Relaxed point defects in CaFe3Ti4O12 (Im-3)

Each is one defect in a periodic cell, named by the atoms that it adds and removes. Nearby atoms may have rearranged, and its site needn't be the most stable one. Unless it was free, the lattice is the bulk crystal's, which may come from another functional.

One Fe vacancy (Ca4Fe11O48Ti16, net moment 46 μB), relaxed in r2SCAN+U:
79
Lattice="7.4796 7.4796 0 0 -7.4796 7.4796 7.4796 0 -7.4796" pbc="T T T"
Ca 7.497 0.012 -7.47
O 11.231 2.371 -6.053
O 11.231 5.11 -6.053
Ti 9.323 1.925 -5.593
Ti 13.077 5.728 -5.528
O 7.46 -1.392 -5.301
O 7.468 1.342 -5.276
O 9.754 1.475 -3.772
O 12.545 1.54 -3.757
O 12.547 5.94 -3.757
Fe 7.485 -3.755 -3.708
Fe 7.712 -0.014 -3.737
Ca 11.224 3.74 -3.71
Fe 3.7 0.008 -3.42
Fe 11.179 -0.009 -3.42
O 9.12 3.74 -2.375
O 13.401 3.741 -2.381
O 7.461 -1.438 -2.271
O 7.475 1.359 -2.181
Ti 5.711 1.918 -1.971
Ti 9.322 1.969 -1.862
Ti 9.321 5.509 -1.862
Ti 5.615 -1.876 -1.84
Ti 9.349 -1.91 -1.793
Ti 13.093 1.875 -1.839
O 2.271 0.013 -1.498
O 5.2 0.023 -1.507
O 9.753 -0.012 -1.498
O 12.682 -0.021 -1.507
O 11.203 2.33 -1.5
O 11.203 5.152 -1.499
O 11.21 -2.345 -1.368
O 3.731 2.347 -1.369
Fe 11.229 -0.226 -0.06
Fe 3.749 0.22 -0.06
O 6.041 -5.262 -0.018
O 8.775 -5.291 -0.017
Fe 3.766 -3.739 0.004
O 6.041 -2.218 -0.018
O 8.775 -2.188 -0.017
Ca 7.497 -0.013 0.009
O 8.788 2.284 -0.013
O 6.03 2.404 -0.016
Fe 4.299 3.74 0.003
O 6.03 5.075 -0.016
O 8.788 5.195 -0.013
Fe 7.431 -3.74 0.268
Fe 7.49 3.739 0.57
O 2.22 0.008 1.315
O 5.263 0.009 1.332
O 9.699 -0.007 1.315
O 12.742 -0.009 1.332
O 3.714 -5.131 1.525
O 3.714 -2.347 1.526
Ti 5.657 -5.584 1.909
Ti 5.657 -1.896 1.909
Ti 9.322 -1.925 1.887
Ti 1.95 -1.781 1.864
Ti 9.431 1.78 1.863
Ti 5.595 1.752 1.951
O 5.947 -3.74 2.182
O 9.018 -3.74 2.191
O 7.468 -1.342 2.204
O 7.46 1.396 2.181
O 6.078 3.74 2.222
O 8.829 3.74 2.194
O 2.283 -5.982 3.72
O 5.086 -5.948 3.721
Ca 3.744 -3.74 3.724
O 2.281 -1.497 3.72
O 5.086 -1.531 3.721
O 9.755 -1.476 3.708
Fe 7.712 0.014 3.743
O 1.586 -3.739 5.09
O 5.775 -3.739 5.104
O 7.46 1.445 5.203
O 7.475 -1.357 5.299
Ti 5.711 -1.918 5.508
Ti 1.872 -5.57 5.687
